Relaxed crystal structures

Na4HgO3 (C2/c), relaxed in HSE06:
{"group": "C2/c", "cell": {"a": 5.628, "b": 16.189, "c": 5.689, "beta": 97.01}, "sites": [["Na", "4e", 0, 0.006, 0.25], ["Na", "4e", 0, 0.2007, 0.25], ["Na", "4e", 0, 0.66, 0.25], ["Na", "4e", 0, 0.8265, 0.25], ["Hg", "4e", 0, 0.4107, 0.25], ["O", "4c", 0.25, 0.25, 0], ["O", "8f", 0.2135, 0.0892, 0.5104]]}

Na2HgO2 (I4/mmm), relaxed in HSE06:
{"group": "I4/mmm", "cell": {"a": 3.426, "c": 13.316}, "sites": [["Na", "4e", 0, 0, 0.322], ["Hg", "2a", 0, 0, 0], ["O", "4e", 0, 0, 0.1475]]}

Na2O (Fm-3m), relaxed in HSE06:
{"group": "Fm-3m", "cell": {"a": 5.508}, "sites": [["Na", "8c", 0.25, 0.25, 0.25], ["O", "4a", 0, 0, 0]]}

HgO2 (C2/m), relaxed in HSE06:
{"group": "C2/m", "cell": {"a": 6.216, "b": 4.271, "c": 5, "beta": 131.74}, "sites": [["Hg", "2a", 0, 0, 0], ["O", "4i", 0.4362, 0, 0.3155]]}

Na(O2)2 (P2/m), relaxed in HSE06:
{"group": "P2/m", "cell": {"a": 6.33, "b": 4.156, "c": 6.707, "beta": 110.93}, "sites": [["Na", "1a", 0, 0, 0], ["Na", "1g", 0.5, 0, 0.5], ["O", "4o", 0.2485, 0.3433, 0.2516], ["O", "4o", 0.2506, 0.3568, 0.7407]]}

Na2O2 (Immm), relaxed in HSE06:
{"group": "Immm", "cell": {"a": 3.578, "b": 6.038, "c": 4.847}, "sites": [["Na", "4g", 0, 0.2714, 0], ["O", "4i", 0, 0, 0.3459]]}

HgO (I4/mmm), relaxed in HSE06:
{"group": "I4/mmm", "cell": {"a": 3.383, "c": 4.983}, "sites": [["Hg", "2a", 0, 0, 0], ["O", "2b", 0, 0, 0.5]]}

Na4(O2)3 (Cc), relaxed in HSE06:
{"group": "Cc", "cell": {"a": 8.724, "b": 11.147, "c": 6.802, "beta": 129.26}, "sites": [["Na", "4a", 0, 0.0007, 0], ["Na", "4a", 0.1031, 0.4537, 0.3545], ["Na", "4a", 0.1761, 0.2607, 0.8008], ["Na", "4a", 0.3864, 0.2248, 0.411], ["O", "4a", 0.0497, 0.2299, 0.3624], ["O", "4a", 0.2091, 0.3812, 0.1176], ["O", "4a", 0.3048, 0.0226, 0.4197], ["O", "4a", 0.3873, 0.0843, 0.9819], ["O", "4a", 0.406, 0.3644, 0.1806], ["O", "4a", 0.4169, 0.3521, 0.7102]]}

HgO2 (Pbca), relaxed in HSE06:
{"group": "Pbca", "cell": {"a": 4.723, "b": 6.398, "c": 6.322}, "sites": [["Hg", "4a", 0, 0, 0], ["O", "8c", 0.0871, 0.0674, 0.4354]]}
